Relaxed point defects in CaTi2O5 (P21)

Each is one defect in a periodic cell, named by the atoms that it adds and removes. Nearby atoms may have rearranged, and its site needn't be the most stable one. Unless it was free, the lattice is the bulk crystal's, which may come from another functional.

One interstitial Ca atom (Ca33O160Ti64, charge +2), loosely relaxed in r2SCAN:
257
Lattice="-10.8544 0 -0.0244 -5.4272 10.7613 -0.0122 -0.0335 0 -24.6205" pbc="T T T"
O -13.384 9.714 -24.357
O -10.67 3.912 -24.335
O -5.243 3.911 -24.331
O -7.954 4.33 -24.347
O -2.53 4.333 -24.323
O -10.665 9.291 -24.349
O -5.239 9.292 -24.332
O -7.95 9.718 -24.349
Ca -6.58 0.027 -22.77
O -6.9 2.346 -22.752
Ca -9.315 2.817 -22.755
Ca -12.026 5.41 -22.756
Ca -6.607 5.432 -22.764
O -12.314 7.74 -22.757
Ca -14.734 8.198 -22.767
Ca -9.327 8.187 -22.753
Ca -1.188 0.011 -22.722
O -9.66 0.502 -22.747
O -4.187 0.473 -22.732
O -1.479 2.349 -22.727
Ca -3.891 2.802 -22.749
O -9.627 5.864 -22.746
O -4.226 5.888 -22.741
O -6.919 7.765 -22.735
O -7.941 4.327 -21.171
O -13.384 9.72 -21.207
O -10.686 3.895 -21.121
O -5.245 3.891 -21.12
O -2.56 4.337 -21.138
O -10.67 9.27 -21.121
O -5.249 9.283 -21.102
O -7.963 9.718 -21.067
Ti -9.486 0.088 -20.896
Ti -4.099 0.106 -20.864
Ti -12.23 2.744 -20.884
Ti -6.811 2.764 -20.892
Ti -9.501 5.477 -20.869
Ti -4.089 5.482 -20.881
Ti -12.228 8.147 -20.869
Ti -6.816 8.13 -20.853
O -2.98 1.636 -20.569
O -8.404 1.655 -20.587
O -13.827 7.034 -20.606
O -8.416 7.032 -20.572
O -11.111 1.214 -20.481
O -5.687 1.199 -20.548
O -11.104 6.589 -20.513
O -5.702 6.584 -20.525
Ca -9.755 2.711 -18.967
Ca -4.269 2.808 -18.985
O -12.339 3.199 -18.975
O -9.291 4.996 -18.99
Ca -12.497 5.504 -18.977
Ca -4.306 8.132 -18.972
O -14.719 10.42 -18.979
Ca -6.967 0.132 -18.928
Ca -1.63 0.079 -18.922
O -6.728 3.08 -18.928
O -4.05 5.155 -18.922
Ca -6.977 5.459 -18.905
Ca -9.755 8.141 -18.935
O -6.766 8.472 -18.91
O -12.257 8.587 -18.949
O -9.504 10.514 -18.894
O -11.019 6.659 -17.473
O -13.782 6.969 -17.463
O -11.065 1.309 -17.397
O -8.268 1.539 -17.414
O -2.932 1.585 -17.4
O -8.282 6.95 -17.422
Ti -9.698 0.032 -17.177
Ti -9.674 5.364 -17.178
Ti -1.493 2.726 -17.124
Ti -6.954 2.764 -17.074
O -10.753 3.94 -17.067
Ti -12.352 8.009 -17.111
O -5.312 9.36 -17.057
Ti -4.166 0.049 -17.008
O -5.31 3.984 -17.011
Ti -4.202 5.363 -17.015
Ti -6.945 8.12 -17.038
O -10.782 9.396 -16.921
O -5.584 1.366 -16.708
O -8.012 4.295 -16.682
O -5.592 6.712 -16.734
O -2.588 4.322 -16.618
O -8.02 9.699 -16.619
O -13.475 9.613 -16.401
O -9.729 0.451 -15.158
O -9.457 5.574 -15.18
O -12.075 7.626 -15.203
O -1.479 2.694 -15.098
O -4.076 0.204 -14.952
O -6.865 2.862 -15.017
O -3.982 5.635 -14.986
O -6.824 8.18 -15.006
Ti -5.425 1.711 -14.718
Ti -2.711 4.24 -14.691
Ti -8.098 4.267 -14.714
Ti -5.408 6.898 -14.704
Ca -11.096 9.475 -14.661
Ti -14.014 9.931 -14.672
Ti -7.985 9.611 -14.65
Ti -10.965 1.707 -14.433
Ti -10.788 6.585 -14.442
O -7.012 0.362 -14.275
O -4.104 2.942 -14.305
O -6.736 5.533 -14.27
O -15.037 8.364 -14.32
O -1.309 0.141 -14.185
O -9.581 3.004 -14.233
O -9.427 8.145 -14.241
O -12.057 5.228 -14.147
O -5.473 1.557 -12.757
O -8.163 4.301 -12.68
O -5.39 6.898 -12.719
O -13.622 9.648 -12.739
O -10.944 1.625 -12.607
O -2.795 4.209 -12.613
O -10.854 6.838 -12.606
O -8.14 9.591 -12.648
Ti -6.926 0.353 -12.306
Ti -4.094 2.847 -12.258
Ti -9.5 3.043 -12.266
Ti -6.711 5.564 -12.288
Ti -9.39 8.17 -12.293
Ti -14.922 8.266 -12.32
Ti -1.409 0.159 -12.195
Ti -12.33 5.505 -12.184
O -10.901 9.604 -12.081
O -13.554 6.95 -11.957
O -2.786 1.491 -11.912
O -8.226 1.608 -11.943
O -5.462 4.199 -11.878
O -8.085 6.907 -11.932
O -5.437 9.62 -11.877
O -10.891 4.243 -11.825
O -6.798 0.259 -10.388
O -14.965 8.231 -10.371
O -9.545 8.207 -10.382
O -1.38 0.197 -10.265
O -4.16 2.806 -10.329
O -9.56 2.868 -10.304
O -12.228 5.605 -10.266
O -6.753 5.605 -10.304
Ti -10.906 9.62 -10.211
Ti -2.784 1.549 -9.902
Ti -8.23 1.576 -9.921
Ti -10.891 4.235 -9.869
Ti -5.472 4.233 -9.904
Ti -8.167 6.916 -9.931
Ti -13.62 6.965 -9.92
Ti -5.453 9.607 -9.918
O -4.111 0.025 -9.566
O -9.46 0.114 -9.622
O -12.284 2.894 -9.639
O -6.837 2.919 -9.615
O -9.456 5.492 -9.616
O -4.02 5.504 -9.626
O -6.817 8.286 -9.616
O -12.186 8.366 -9.585
O -8.28 1.628 -7.987
O -2.866 1.61 -7.988
O -13.7 7.028 -8.014
O -8.268 7.003 -7.991
O -5.289 4.053 -7.855
O -10.726 4.04 -7.85
O -5.277 9.42 -7.848
Ti -3.958 0.006 -7.588
Ti -9.357 0.055 -7.615
O -10.981 1.31 -7.614
O -5.537 1.313 -7.596
Ti -12.11 2.669 -7.646
Ti -6.655 2.683 -7.635
Ti -9.35 5.444 -7.614
Ti -3.923 5.457 -7.626
O -10.967 6.688 -7.606
O -5.53 6.705 -7.591
Ti -12.04 8.102 -7.607
Ti -6.658 8.08 -7.63
O -10.698 9.406 -7.395
O -8.002 4.273 -7.257
O -2.579 4.281 -7.267
O -13.439 9.656 -7.259
O -7.973 9.659 -7.258
Ca -9.285 2.777 -5.781
Ca -3.868 2.808 -5.795
Ca -14.734 8.149 -5.814
Ca -9.295 8.157 -5.795
Ca -6.552 0.068 -5.73
Ca -1.182 0.104 -5.697
O -9.535 0.428 -5.743
O -4.01 0.496 -5.703
O -6.884 2.454 -5.731
O -1.477 2.464 -5.716
Ca -12.01 5.451 -5.741
Ca -6.578 5.47 -5.716
O -9.514 5.8 -5.74
O -4.086 5.793 -5.731
O -12.388 7.768 -5.719
O -6.888 7.828 -5.725
O -10.594 3.895 -4.171
O -5.169 3.894 -4.154
O -10.605 9.29 -4.192
O -5.169 9.273 -4.155
O -7.87 4.377 -4.068
O -13.3 9.759 -4.085
O -7.871 9.754 -4.056
O -2.441 4.383 -4.046
Ti -9.506 0.048 -3.835
Ti -4.075 0.06 -3.833
Ti -12.243 2.787 -3.818
Ti -6.805 2.783 -3.82
Ti -9.506 5.429 -3.825
Ti -4.077 5.438 -3.813
Ti -12.247 8.158 -3.838
Ti -6.811 8.165 -3.815
O -11.052 1.217 -3.562
O -8.344 1.668 -3.566
O -11.049 6.599 -3.561
O -5.628 6.59 -3.55
O -8.342 7.043 -3.551
O -5.622 1.215 -3.545
O -2.901 1.67 -3.505
O -13.781 7.044 -3.535
Ca -6.994 0.118 -1.939
Ca -1.569 0.122 -1.927
Ca -9.716 2.706 -1.949
Ca -4.297 2.71 -1.929
O -12.073 3.201 -1.93
O -6.66 3.183 -1.925
O -9.401 5.049 -1.93
O -3.983 5.049 -1.914
Ca -12.429 5.514 -1.948
Ca -6.996 5.502 -1.935
Ca -9.721 8.092 -1.948
Ca -4.294 8.096 -1.921
O -12.083 8.564 -1.937
O -6.654 8.565 -1.921
O -14.83 10.439 -1.945
O -9.402 10.432 -1.931
O -11.058 1.221 -0.347
O -5.627 1.216 -0.325
O -8.344 1.644 -0.337
O -2.916 1.651 -0.325
O -11.055 6.596 -0.34
O -5.636 6.6 -0.322
O -13.77 7.024 -0.346
O -8.344 7.027 -0.334
Ti -12.225 2.758 -0.056
Ti -12.225 8.139 -0.052
Ti -9.513 0.058 -0.043
Ti -4.076 0.052 -0.044
Ti -6.801 2.76 -0.045
Ti -9.513 5.435 -0.04
Ti -4.081 5.434 -0.028
Ti -6.801 8.14 -0.042

O in place of one Ca atom (Ca31O161Ti64, charge +2), loosely relaxed in r2SCAN:
256
Lattice="-10.8544 0 -0.0244 -5.4272 10.7613 -0.0122 -0.0335 0 -24.6205" pbc="T T T"
Ti -6.905 2.76 -24.62
Ti -4.103 5.403 -24.627
Ti -9.416 5.575 -24.635
Ti -12.298 8.119 -24.64
Ti -6.756 8.203 -24.616
O -5.207 3.889 -24.372
O -7.867 4.405 -24.432
O -2.434 4.35 -24.367
O -7.957 9.707 -24.359
O -10.679 9.257 -24.341
O -13.44 9.736 -24.284
O -5.253 9.399 -24.166
O -10.506 3.616 -24.065
O -9.711 2.963 -22.992
O -9.869 1.722 -22.885
Ca -6.566 0.023 -22.729
Ca -1.283 0.04 -22.684
O -4.174 0.443 -22.727
O -6.795 2.39 -22.733
O -1.602 2.359 -22.726
Ca -4.024 2.76 -22.685
Ca -12.038 5.445 -22.694
Ca -6.596 5.399 -22.703
O -4.175 5.808 -22.719
O -9.609 5.874 -22.736
O -6.917 7.744 -22.733
O -12.34 7.756 -22.742
Ca -14.758 8.153 -22.713
Ca -9.323 8.221 -22.693
O -5.268 9.378 -21.199
O -13.453 9.767 -21.247
O -10.705 3.933 -21.051
O -10.701 9.3 -21.095
O -7.965 9.729 -21.078
O -5.241 3.915 -21.042
O -7.905 4.404 -20.988
O -2.501 4.363 -21.029
Ti -6.93 2.727 -20.853
Ti -9.476 5.472 -20.854
Ti -4.138 0.084 -20.799
Ti -1.434 2.747 -20.832
Ti -4.116 5.447 -20.804
Ti -12.283 8.114 -20.819
Ti -6.827 8.151 -20.816
Ti -9.506 0.031 -20.613
O -11.091 1.193 -20.555
O -13.873 7.086 -20.594
O -8.435 7.089 -20.591
O -5.683 1.221 -20.488
O -8.381 1.593 -20.493
O -2.989 1.671 -20.54
O -11.144 6.6 -20.517
O -5.685 6.613 -20.492
Ca -1.633 0.1 -18.85
Ca -9.721 2.826 -18.936
Ca -4.359 2.774 -18.905
O -12.174 3.035 -18.921
O -6.805 3.083 -18.899
O -9.447 5.192 -18.922
O -3.987 5.156 -18.892
Ca -12.426 5.429 -18.852
Ca -9.749 8.141 -18.908
O -12.258 8.514 -18.927
O -6.76 8.505 -18.918
O -14.796 10.386 -18.901
O -9.424 10.51 -18.915
Ca -6.938 0.097 -18.773
Ca -6.99 5.444 -18.844
Ca -4.311 8.045 -18.807
O -8.331 1.544 -17.409
O -2.872 1.576 -17.385
O -13.687 6.927 -17.375
O -8.279 6.95 -17.403
O -10.839 4.078 -17.095
O -10.82 9.438 -17.065
Ti -4.223 0.014 -16.968
Ti -6.975 2.733 -17.015
Ti -1.523 2.74 -16.972
O -5.408 4.047 -17.038
Ti -9.642 5.413 -16.992
Ti -4.23 5.368 -16.966
Ti -12.374 8.13 -17.001
Ti -6.942 8.136 -17
O -5.388 9.453 -17.028
Ti -9.645 0.02 -16.895
O -10.989 1.397 -16.773
O -5.588 1.38 -16.849
O -10.971 6.799 -16.813
O -5.544 6.786 -16.844
O -8.086 4.277 -16.652
O -2.643 4.276 -16.627
O -13.487 9.671 -16.624
O -8.064 9.673 -16.643
O -9.493 0.212 -14.985
O -4.068 0.226 -15.01
O -6.875 2.763 -15.021
O -1.443 2.78 -14.99
O -9.491 5.596 -15.023
O -4.069 5.6 -15.001
O -12.29 8.15 -15.012
O -6.864 8.151 -15.021
Ti -10.866 1.554 -14.655
Ti -8.119 4.232 -14.678
Ti -2.702 4.251 -14.658
Ti -10.842 6.918 -14.666
Ti -13.526 9.598 -14.662
Ti -8.124 9.621 -14.678
Ti -5.429 1.549 -14.648
Ti -5.425 6.924 -14.648
O -6.75 0.122 -14.273
O -1.333 0.128 -14.264
O -9.555 2.911 -14.312
O -4.125 2.914 -14.303
O -12.181 5.509 -14.292
O -6.757 5.503 -14.287
O -14.973 8.288 -14.319
O -9.546 8.292 -14.315
O -10.873 1.529 -12.724
O -5.443 1.532 -12.728
O -8.154 4.212 -12.695
O -2.726 4.218 -12.676
O -10.866 6.908 -12.736
O -5.446 6.906 -12.728
O -13.578 9.592 -12.684
O -8.155 9.595 -12.691
Ti -6.807 0.184 -12.313
Ti -1.387 0.184 -12.304
Ti -9.503 2.866 -12.341
Ti -4.071 2.877 -12.331
Ti -12.232 5.569 -12.33
Ti -6.814 5.556 -12.32
Ti -14.931 8.248 -12.35
Ti -9.497 8.252 -12.341
O -8.152 1.525 -11.972
O -2.728 1.526 -11.956
O -13.582 6.904 -11.981
O -8.154 6.903 -11.97
O -10.865 4.219 -11.928
O -5.44 4.216 -11.921
O -10.863 9.6 -11.929
O -5.444 9.594 -11.918
O -9.546 2.82 -10.375
O -4.117 2.824 -10.365
O -12.192 5.596 -10.355
O -14.976 8.198 -10.386
O -9.543 8.204 -10.375
O -6.765 0.216 -10.341
O -1.344 0.211 -10.328
O -6.769 5.592 -10.346
Ti -8.17 1.557 -9.987
Ti -2.75 1.552 -9.974
Ti -10.877 4.232 -10.016
Ti -5.452 4.23 -10
Ti -13.603 6.93 -9.998
Ti -8.177 6.927 -9.987
Ti -10.88 9.609 -10.014
Ti -5.462 9.602 -10.006
O -9.458 0.083 -9.646
O -4.031 0.096 -9.629
O -12.233 2.907 -9.642
O -6.81 2.903 -9.639
O -9.457 5.47 -9.639
O -4.029 5.474 -9.636
O -12.238 8.289 -9.649
O -6.807 8.28 -9.63
O -8.231 1.585 -8.028
O -2.8 1.586 -8.008
O -13.657 6.963 -8.031
O -8.234 6.968 -8.024
O -10.735 4.079 -7.809
O -5.314 4.079 -7.835
O -10.751 9.472 -7.822
O -5.326 9.464 -7.801
Ti -9.37 0.044 -7.696
Ti -3.937 0.053 -7.661
Ti -12.091 2.709 -7.682
Ti -6.669 2.71 -7.665
Ti -9.364 5.438 -7.663
Ti -3.932 5.421 -7.662
Ti -12.092 8.088 -7.681
Ti -6.67 8.08 -7.658
O -10.906 1.374 -7.573
O -10.899 6.76 -7.575
O -5.473 1.385 -7.54
O -5.472 6.759 -7.544
O -2.58 4.242 -7.277
O -8.008 4.259 -7.295
O -13.457 9.628 -7.296
O -8.024 9.623 -7.294
Ca -9.353 2.778 -5.905
Ca -3.899 2.757 -5.856
Ca -14.759 8.097 -5.901
Ca -9.353 8.129 -5.88
Ca -6.604 0.087 -5.777
Ca -1.2 0.072 -5.763
O -9.463 0.433 -5.759
Ca -12.022 5.461 -5.764
O -12.339 7.832 -5.755
O -4.008 0.411 -5.732
O -1.485 2.447 -5.705
O -6.952 2.46 -5.738
Ca -6.605 5.458 -5.748
O -4.047 5.744 -5.742
O -9.473 5.778 -5.729
O -6.963 7.812 -5.727
O -10.568 3.869 -4.169
O -5.158 3.862 -4.163
O -10.586 9.262 -4.189
O -5.162 9.257 -4.227
O -13.274 9.762 -4.074
O -7.851 4.385 -4.013
O -2.409 4.37 -4.016
O -7.848 9.752 -4.03
Ti -9.511 0.032 -3.943
Ti -4.089 0.038 -3.857
Ti -4.074 5.387 -3.851
Ti -12.259 8.152 -3.86
Ti -12.24 2.762 -3.843
Ti -6.844 2.768 -3.835
Ti -9.511 5.42 -3.831
Ti -6.828 8.141 -3.835
O -11.033 1.188 -3.562
O -5.614 1.202 -3.601
O -11.039 6.591 -3.579
O -5.612 6.577 -3.588
O -13.755 7.024 -3.603
O -8.33 1.619 -3.534
O -2.89 1.658 -3.486
O -8.326 7.025 -3.486
Ca -6.945 0.113 -1.983
Ca -1.619 0.083 -1.979
Ca -9.692 2.714 -2.011
Ca -4.352 2.709 -1.951
Ca -12.416 5.506 -1.957
Ca -4.284 7.964 -1.998
Ca -9.755 8.094 -1.972
O -14.833 10.304 -1.973
O -6.666 3.135 -1.922
O -11.995 3.21 -1.883
O -9.465 5.034 -1.872
O -3.988 5.073 -1.921
Ca -6.947 5.477 -1.941
O -12.1 8.529 -1.92
O -6.583 8.557 -1.899
O -9.45 10.417 -1.936
O -11.09 1.153 -0.415
O -8.323 1.565 -0.429
O -2.948 1.634 -0.371
Ti -9.517 0.039 -0.255
O -5.636 1.191 -0.296
O -11.079 6.509 -0.262
O -5.604 6.623 -0.279
O -13.778 7.033 -0.335
O -8.354 7.06 -0.342
Ti -1.48 2.665 -0.058
Ti -4.14 0.018 -0.036

O in place of one Ca atom (Ca31O161Ti64, charge -2), loosely relaxed in r2SCAN:
256
Lattice="-10.8544 0 -0.0244 -5.4272 10.7613 -0.0122 -0.0335 0 -24.6205" pbc="T T T"
Ti -9.529 0.082 -24.593
Ti -4.094 5.448 -24.622
Ti -12.232 8.146 -24.598
O -10.655 3.892 -24.366
O -5.217 3.878 -24.351
O -7.927 4.343 -24.38
O -2.52 4.357 -24.369
O -5.228 9.266 -24.359
O -7.94 9.704 -24.352
O -10.652 9.273 -24.348
O -13.366 9.732 -24.343
Ca -6.493 0.101 -22.789
O -9.719 0.502 -22.769
O -1.541 2.409 -22.767
O -9.578 5.845 -22.781
O -12.314 7.71 -22.773
Ca -14.787 8.13 -22.765
Ca -1.216 0.072 -22.706
O -4.149 0.469 -22.742
O -6.895 2.416 -22.745
Ca -9.296 2.815 -22.745
Ca -3.917 2.828 -22.665
Ca -11.999 5.394 -22.741
Ca -6.617 5.38 -22.692
O -4.246 5.823 -22.717
O -6.874 7.734 -22.729
Ca -9.313 8.2 -22.706
O -13.446 9.691 -21.513
O -10.665 3.858 -21.136
O -2.53 4.347 -21.098
O -7.975 4.357 -21.078
O -10.704 9.269 -21.09
O -7.974 9.707 -21.114
O -5.27 3.91 -21.016
O -5.219 9.248 -21.049
Ti -4.095 0.125 -20.772
Ti -9.554 0.161 -20.767
Ti -6.819 2.692 -20.783
Ti -12.228 2.787 -20.839
Ti -9.497 5.476 -20.835
Ti -4.09 5.488 -20.773
Ti -12.195 8.104 -20.775
Ti -6.803 8.156 -20.814
O -11.23 1.152 -20.717
O -8.511 1.714 -20.703
O -11.191 6.477 -20.732
O -5.68 1.232 -20.61
O -3.025 1.698 -20.572
O -13.882 7.098 -20.616
O -8.449 7.068 -20.607
O -5.716 6.572 -20.423
O -13.453 9.73 -20.051
Ca -9.651 2.757 -18.9
Ca -4.335 2.766 -18.892
O -12.122 3.036 -18.925
O -6.914 3.077 -18.903
O -3.887 5.115 -18.907
O -9.496 5.205 -18.916
Ca -12.375 5.533 -18.852
O -11.899 7.958 -18.868
Ca -9.602 8.225 -18.9
Ca -4.312 8.241 -18.925
O -6.811 8.528 -18.901
O -9.354 10.552 -18.913
O -9.926 0.152 -18.849
Ca -1.525 0.165 -18.826
Ca -7.018 5.444 -18.773
O -2.881 1.631 -17.365
O -13.764 7.004 -17.39
O -8.303 6.973 -17.362
O -8.416 1.645 -17.214
O -5.368 4.051 -17.125
Ti -9.64 0.031 -16.988
Ti -4.255 0 -16.999
Ti -6.985 2.676 -17.003
Ti -1.52 2.769 -16.961
O -10.742 3.988 -17.025
Ti -9.634 5.383 -16.954
Ti -4.207 5.403 -16.983
Ti -12.356 8.148 -17.039
Ti -6.928 8.159 -16.982
O -10.747 9.359 -17.03
O -5.321 9.365 -16.995
O -5.608 6.73 -16.795
O -5.549 1.407 -16.701
O -11.04 6.686 -16.651
O -13.509 9.656 -16.675
O -11.086 1.334 -16.643
O -8.018 4.326 -16.638
O -2.588 4.335 -16.615
O -8.039 9.712 -16.633
O -9.49 0.208 -14.975
O -4.064 0.207 -14.996
O -6.866 2.783 -14.998
O -1.462 2.806 -14.96
O -9.471 5.582 -14.979
O -4.079 5.593 -15.011
O -12.29 8.177 -15.01
O -6.874 8.156 -15.003
Ti -10.856 1.516 -14.686
Ti -5.43 1.542 -14.677
Ti -8.117 4.232 -14.665
Ti -10.869 6.913 -14.691
Ti -5.432 6.912 -14.665
Ti -13.548 9.611 -14.698
Ti -8.144 9.627 -14.668
Ti -2.692 4.235 -14.637
O -6.756 0.13 -14.268
O -9.555 2.901 -14.294
O -4.133 2.915 -14.287
O -12.192 5.521 -14.257
O -6.75 5.503 -14.26
O -14.977 8.281 -14.317
O -9.553 8.282 -14.3
O -1.336 0.125 -14.238
O -10.888 1.533 -12.697
O -5.453 1.532 -12.704
O -8.16 4.217 -12.674
O -2.744 4.226 -12.656
O -10.879 6.911 -12.699
O -5.45 6.912 -12.72
O -13.59 9.598 -12.699
O -8.172 9.602 -12.677
Ti -14.94 8.26 -12.358
Ti -6.816 0.197 -12.319
Ti -1.391 0.194 -12.294
Ti -9.53 2.863 -12.343
Ti -4.096 2.872 -12.325
Ti -12.235 5.585 -12.31
Ti -6.823 5.569 -12.31
Ti -9.523 8.248 -12.342
O -8.166 1.529 -11.956
O -13.592 6.915 -11.965
O -8.161 6.914 -11.958
O -2.741 1.532 -11.943
O -10.876 4.224 -11.911
O -5.45 4.225 -11.9
O -10.878 9.605 -11.917
O -5.45 9.602 -11.903
O -9.559 2.825 -10.364
O -4.135 2.827 -10.353
O -14.989 8.207 -10.381
O -9.56 8.207 -10.367
O -6.769 0.229 -10.331
O -1.345 0.226 -10.311
O -12.196 5.61 -10.331
O -6.767 5.612 -10.328
Ti -8.189 1.562 -9.975
Ti -2.761 1.565 -9.962
Ti -10.882 4.238 -9.992
Ti -5.458 4.243 -9.98
Ti -13.617 6.948 -9.984
Ti -8.189 6.948 -9.975
Ti -10.888 9.622 -10
Ti -5.456 9.621 -9.982
O -9.453 0.094 -9.635
O -4.027 0.093 -9.622
O -12.252 2.923 -9.64
O -6.823 2.924 -9.628
O -9.451 5.474 -9.635
O -4.026 5.476 -9.623
O -12.251 8.306 -9.639
O -6.825 8.305 -9.629
O -8.268 1.625 -8.012
O -2.844 1.628 -8
O -13.698 7.011 -8.022
O -8.269 7.009 -8.012
O -10.711 4.052 -7.816
O -5.285 4.052 -7.804
O -10.709 9.431 -7.812
O -5.282 9.432 -7.807
Ti -12.084 2.702 -7.665
Ti -6.656 2.701 -7.657
Ti -12.081 8.081 -7.661
Ti -6.655 8.084 -7.654
Ti -9.353 0.06 -7.644
Ti -3.928 0.058 -7.638
O -10.954 1.331 -7.621
O -5.525 1.33 -7.61
Ti -9.353 5.441 -7.648
Ti -3.928 5.444 -7.636
O -10.954 6.707 -7.622
O -5.53 6.71 -7.613
O -7.994 4.277 -7.272
O -2.568 4.285 -7.26
O -13.42 9.661 -7.287
O -7.992 9.664 -7.27
O -9.506 0.426 -5.753
Ca -9.298 2.77 -5.834
Ca -3.868 2.775 -5.824
Ca -11.995 5.476 -5.753
O -9.5 5.815 -5.755
O -12.329 7.829 -5.752
Ca -14.716 8.163 -5.835
Ca -9.295 8.158 -5.83
Ca -6.569 0.086 -5.744
Ca -1.138 0.095 -5.727
O -4.083 0.428 -5.739
O -6.904 2.44 -5.74
O -1.483 2.446 -5.732
Ca -6.574 5.476 -5.746
O -4.086 5.816 -5.742
O -6.903 7.828 -5.741
O -10.588 3.891 -4.21
O -5.158 3.885 -4.185
O -10.584 9.265 -4.191
O -5.158 9.269 -4.176
O -7.851 4.392 -4.082
O -2.434 4.397 -4.071
O -13.282 9.776 -4.089
O -7.852 9.775 -4.078
Ti -9.505 0.051 -3.818
Ti -4.08 0.053 -3.822
Ti -12.244 2.796 -3.833
Ti -6.818 2.788 -3.829
Ti -9.509 5.432 -3.833
Ti -4.083 5.436 -3.824
Ti -12.242 8.175 -3.818
Ti -6.817 8.168 -3.82
O -11.06 1.212 -3.583
O -5.632 1.201 -3.558
O -8.352 1.681 -3.559
O -2.925 1.676 -3.551
O -11.06 6.583 -3.576
O -5.637 6.585 -3.569
O -13.782 7.059 -3.573
O -8.353 7.06 -3.56
O -12.083 3.201 -1.964
O -9.391 5.044 -1.957
O -14.829 10.444 -1.956
Ca -7.005 0.119 -1.918
Ca -1.556 0.117 -1.933
Ca -9.725 2.708 -1.93
Ca -4.291 2.721 -1.934
O -6.644 3.174 -1.938
O -3.989 5.061 -1.933
Ca -12.44 5.517 -1.943
Ca -6.995 5.5 -1.933
Ca -9.729 8.097 -1.936
Ca -4.283 8.106 -1.917
O -12.09 8.559 -1.946
O -6.647 8.556 -1.935
O -9.394 10.426 -1.944
O -11.072 1.22 -0.367
O -2.918 1.636 -0.366
O -11.055 6.584 -0.363
O -8.342 7.027 -0.357
O -5.637 1.192 -0.308
O -8.347 1.647 -0.326
O -5.638 6.584 -0.322
O -13.792 7.032 -0.332
Ti -4.033 0.08 -0.017
Ti -12.204 2.766 -0.032
Ti -6.774 2.78 -0.023
Ti -9.492 5.467 -0.03
Ti -6.77 8.135 -0.015
